Relaxed structures: TaW2B4

One point defect at a time was put into TaW2B4: B vacancy (9-fold site); H interstitial. The perfect cell has 35 atoms. Its lattice was held, and the atoms relaxed.

TaW2B4 (Immm), relaxed in r2SCAN+SOC:
{"group": "Immm", "cell": {"a": 3.088, "b": 3.202, "c": 13.865}, "sites": [["B", "4i", 0, 0, 0.4344], ["B", "4j", 0, 0.5, 0.1354], ["Ta", "2a", 0, 0, 0], ["W", "4j", 0, 0.5, 0.3144]]}

A neutral B vacancy (9-fold site) in TaW2B4 (Immm), 35-atom cell, relaxed in r2SCAN:
34
Lattice="6.1796 -3.2019 0 3.0898 6.4038 0 -4.6347 -1.6009 6.9361" pbc="T T T"
Ta 3.09 0 0
Ta 3.09 3.2 0.002
Ta 6.179 3.204 0.002
B 4.636 -1.6 0.909
B 1.543 1.6 0.909
B 4.631 1.592 0.906
B 7.725 1.601 0.903
B 4.638 4.812 0.906
B 3.095 -1.604 1.885
B 0 1.601 1.887
B 3.085 1.604 1.885
B 6.176 1.586 1.861
B 3.094 4.818 1.861
W 4.627 -3.214 2.6
W 1.553 -0.002 2.603
W 4.626 0.002 2.603
W 1.553 3.214 2.6
W 4.635 3.202 2.594
W 0.017 -1.629 4.352
W 3.081 -1.636 4.358
W 0 1.601 4.351
W 3.099 1.636 4.358
W -0.017 4.83 4.352
B 1.555 -0.029 5.044
B 4.624 0.029 5.044
B -1.545 -0.01 5.052
B 1.545 3.212 5.052
B 0.01 -3.2 6.023
B -3.1 -0.002 6.023
B 0.006 -0.006 6.02
B 3.09 0 6.02
B -0.006 3.208 6.02
Ta 1.544 -4.791 6.934
Ta 1.545 -1.613 6.934

A neutral B vacancy (9-fold site) in TaW2B4 (Immm), 35-atom cell, relaxed in PBEsol:
34
Lattice="6.1635 -3.1904 0 3.0818 6.3809 0 -4.6226 -1.5952 6.9217" pbc="T T T"
Ta 3.082 0 0
Ta 3.081 3.188 0.001
Ta 6.164 3.193 0.001
B 4.625 -1.595 0.908
B 1.538 1.595 0.908
B 4.619 1.587 0.904
B 7.704 1.595 0.9
B 4.626 4.794 0.904
B 3.087 -1.598 1.882
B 0 1.595 1.886
B 3.077 1.598 1.882
B 6.159 1.581 1.859
B 3.086 4.8 1.859
W 4.615 -3.204 2.596
W 1.55 -0.002 2.598
W 4.614 0.002 2.598
W 1.549 3.204 2.596
W 4.623 3.19 2.588
W 0.02 -1.624 4.344
W 3.071 -1.633 4.349
W 0 1.595 4.342
W 3.093 1.633 4.349
W -0.02 4.815 4.344
B -1.541 -0.011 5.039
B 1.552 -0.027 5.031
B 4.611 0.027 5.031
B 1.541 3.202 5.039
B 0.012 -3.188 6.012
B -3.093 -0.002 6.012
B 0.006 -0.006 6.008
B 3.082 0 6.007
B -0.006 3.196 6.008
Ta 1.54 -4.775 6.92
Ta 1.541 -1.606 6.92

A neutral H interstitial in TaW2B4 (Immm), 35-atom cell, relaxed in r2SCAN:
36
Lattice="6.1796 -3.2019 0 3.0898 6.4038 0 -4.6347 -1.6009 6.9361" pbc="T T T"
Ta 6.178 -3.202 0
Ta 3.091 0 0
Ta 6.177 0.001 0.001
Ta 6.182 3.201 0.001
B 4.635 -1.601 0.914
B 1.543 1.597 0.903
B 4.636 1.599 0.909
B 7.723 1.603 0.909
B 4.637 4.807 0.903
B 3.091 1.577 1.835
B 3.088 4.827 1.835
B 3.094 -1.596 1.877
B -0.005 1.596 1.877
B 6.18 1.601 1.885
W 1.518 3.198 2.541
W 4.662 3.205 2.541
W 4.63 -3.205 2.571
W 1.545 0 2.563
W 4.639 0.003 2.571
H 3.09 3.202 3.483
W 3.082 -1.586 4.368
W -0.001 -1.539 4.402
W 3.091 1.539 4.402
W 0.008 1.586 4.368
W 0 4.803 4.372
B 1.555 -3.199 5.088
B -1.555 0.013 5.059
B 1.545 0 5.078
B 4.644 -0.013 5.059
B 1.535 3.199 5.088
B 0 -3.202 6.022
B -3.09 0.001 6.024
B 0 0.015 6.043
B 3.09 -0.015 6.043
B 0.001 3.201 6.024
Ta -1.545 1.601 6.932

A neutral H interstitial in TaW2B4 (Immm), 35-atom cell, relaxed in PBEsol:
36
Lattice="6.1635 -3.1904 0 3.0818 6.3809 0 -4.6226 -1.5952 6.9217" pbc="T T T"
Ta 6.161 0.001 0
Ta 6.166 3.19 0
B 4.623 -1.595 0.908
B 1.539 1.591 0.901
B 4.624 1.593 0.909
B 7.703 1.597 0.909
B 4.624 4.79 0.901
B 3.084 1.573 1.837
B 3.08 4.808 1.837
B 3.087 -1.587 1.872
B -0.005 1.587 1.872
B 6.164 1.595 1.881
W 1.509 3.185 2.539
W 4.654 3.196 2.539
W 4.616 -3.19 2.567
W 1.541 0 2.558
W 4.629 0 2.567
H 3.082 3.19 3.482
W 3.075 -1.579 4.358
W -0.003 -1.529 4.388
W 3.085 1.529 4.388
W 0.007 1.579 4.358
W 0 4.786 4.361
B -1.552 0.014 5.049
B 4.634 -0.014 5.049
B 1.549 -3.187 5.072
B 1.541 0 5.069
B 1.533 3.187 5.072
B 0 -3.19 6.006
B -3.083 0.002 6.012
B -0.001 0.015 6.032
B 3.082 -0.015 6.032
B 0.001 3.189 6.012
Ta -1.54 -1.595 6.921
Ta -1.541 1.595 6.921
Ta 4.622 1.595 6.921

A neutral H interstitial in TaW2B4 (Immm), 35-atom cell, relaxed in r2SCAN+SOC:
36
Lattice="6.1764 -3.2018 0 3.0882 6.4036 0 -4.6323 -1.6009 6.9323" pbc="T T T"
Ta 6.174 0.001 0.001
Ta 6.179 3.2 0.001
B 4.632 -1.601 0.91
B 1.542 1.597 0.901
B 4.634 1.599 0.91
B 7.719 1.602 0.91
B 4.634 4.806 0.901
B 3.09 1.576 1.834
B 3.087 4.827 1.834
B 3.092 -1.596 1.874
B -0.004 1.596 1.874
B 6.176 1.601 1.885
W 1.519 3.197 2.544
W 4.657 3.207 2.544
W 4.628 -3.203 2.57
W 1.544 0 2.56
W 4.637 0.001 2.57
H 3.088 3.202 3.488
W 3.08 -1.583 4.365
W -0.002 -1.529 4.397
W 3.09 1.529 4.397
W 0.008 1.583 4.365
W 0 4.803 4.366
B 1.553 -3.198 5.082
B -1.556 0.014 5.057
B 1.544 0 5.079
B 4.644 -0.014 5.057
B 1.536 3.198 5.082
B 0 -3.202 6.014
B -3.09 0.001 6.02
B -0.001 0.016 6.043
B 3.089 -0.016 6.043
B 0.002 3.2 6.02
Ta -1.543 -1.601 6.931
Ta -1.544 1.601 6.93
Ta 4.631 1.601 6.931
